Relaxed surfaces of Mg3Ni2 (Cmmm)

Miller indices refer to the conventional cell with roughly a = 4.1 Å, b = 13.0 Å, c = 3.1 Å. A slab's termination, or an adsorbate's site, needn't be the most stable one. Unless it was free, the lattice is the bulk crystal's, which may come from another functional.

A (001) slab (30 Mg and 20 Ni atoms), relaxed in r2SCAN:
50
Lattice="4.1321 0 0 0 13.2856 0 0 0 29.0124" pbc="T T F"
Mg 2.066 2.218 6.656
Mg 0 13.095 6.85
Ni 0 1.981 8.092
Mg 2.066 11.31 8.568
Mg 0 4.407 8.697
Mg 0 8.855 8.651
Ni 2.066 2.242 9.178
Mg 2.066 6.704 9.789
Mg 0 0.165 9.875
Ni 2.066 9.32 10.202
Ni 0 10.841 10.247
Ni 0 2.646 10.492
Ni 2.066 4.176 10.497
Mg 0 8.513 11.511
Mg 2.066 11.623 11.525
Mg 0 5.01 11.634
Mg 2.066 1.808 11.697
Mg 2.066 6.748 12.945
Ni 2.066 9.353 12.865
Ni 0 10.771 12.895
Ni 0 2.704 13.034
Ni 2.066 4.136 13.013
Mg 0 0.078 13.05
Mg 0 8.679 14.424
Mg 2.066 11.44 14.452
Mg 2.066 2.036 14.588
Mg 0 4.798 14.56
Mg 2.066 6.721 15.962
Ni 2.066 9.346 15.979
Ni 0 10.778 15.999
Mg 0 0.105 16.067
Ni 0 2.71 16.148
Ni 2.066 4.129 16.117
Mg 0 8.451 17.315
Mg 2.066 11.653 17.379
Mg 2.066 1.87 17.502
Mg 0 4.98 17.488
Ni 2.066 9.289 18.52
Ni 0 10.818 18.515
Ni 0 2.677 18.81
Ni 2.066 4.198 18.766
Mg 2.066 6.808 19.137
Mg 0 0.061 19.224
Ni 0 8.884 19.835
Mg 2.066 11.05 20.315
Mg 2.066 2.212 20.362
Mg 0 4.667 20.445
Ni 2.066 8.624 20.92
Mg 2.066 6.452 22.163
Mg 0 8.861 22.356

A (001) slab (15 Mg and 10 Ni atoms), relaxed in r2SCAN with the first 10 atoms held:
25
Lattice="4.1321 0 0 2.066 6.6428 0 0 0 27.5431" pbc="T T F"
Mg 0 0 11.568
Ni 4.132 2.579 11.568
Ni 2.066 4.063 11.568
Mg 2.066 1.907 13.037
Mg 4.132 4.736 13.037
Mg 0 0 14.506
Ni 4.132 2.579 14.506
Ni 2.066 4.063 14.506
Mg 2.066 1.907 15.975
Mg 4.132 4.736 15.975
Mg 2.066 2.077 7.334
Mg 4.132 4.565 7.334
Mg 0 0 8.418
Ni 4.132 2.552 8.887
Ni 2.066 4.09 8.887
Mg 2.066 1.783 10.181
Mg 4.132 4.86 10.181
Mg 0 0 17.444
Ni 4.132 2.611 17.482
Ni 2.066 4.031 17.482
Mg 2.066 1.627 18.91
Mg 4.132 5.015 18.91
Ni 4.132 2.679 19.866
Ni 2.066 3.964 19.866
Mg 0 0 20.57

A (111) slab (18 Mg and 12 Ni atoms), relaxed in r2SCAN with the first 10 atoms held:
30
Lattice="5.0704 0 0 -1.6837 6.7498 0 0 0 27.0187" pbc="T T F"
Ni 3.348 2.937 11.873
Mg 0.813 3.599 11.993
Mg 3.348 5.475 12.331
Mg 2.497 0.602 12.669
Ni -0.039 1.264 12.789
Ni 1.645 2.512 14.23
Mg 4.18 3.174 14.349
Mg 1.645 5.051 14.688
Mg 0.794 0.177 15.026
Ni 3.329 0.839 15.145
Mg 1.582 6.537 7.146
Mg 3.911 4.268 7.16
Mg 0.59 1.625 7.725
Ni 1.338 4.089 7.783
Ni 3.032 2.098 8.361
Ni -0.07 3.383 9.529
Mg 0.119 5.992 9.65
Mg 2.614 4.225 9.816
Mg 4.287 0.998 10.323
Ni 1.705 1.765 10.346
Ni -0.098 2.011 16.673
Mg 2.39 2.778 16.696
Mg 2.379 6.301 17.202
Mg -0.196 4.534 17.368
Ni 1.677 0.393 17.489
Ni 3.645 1.678 18.658
Ni -1.416 6.437 19.236
Mg 1.017 2.151 19.294
Mg 3.411 3.989 19.873
Mg 1.082 6.258 19.859
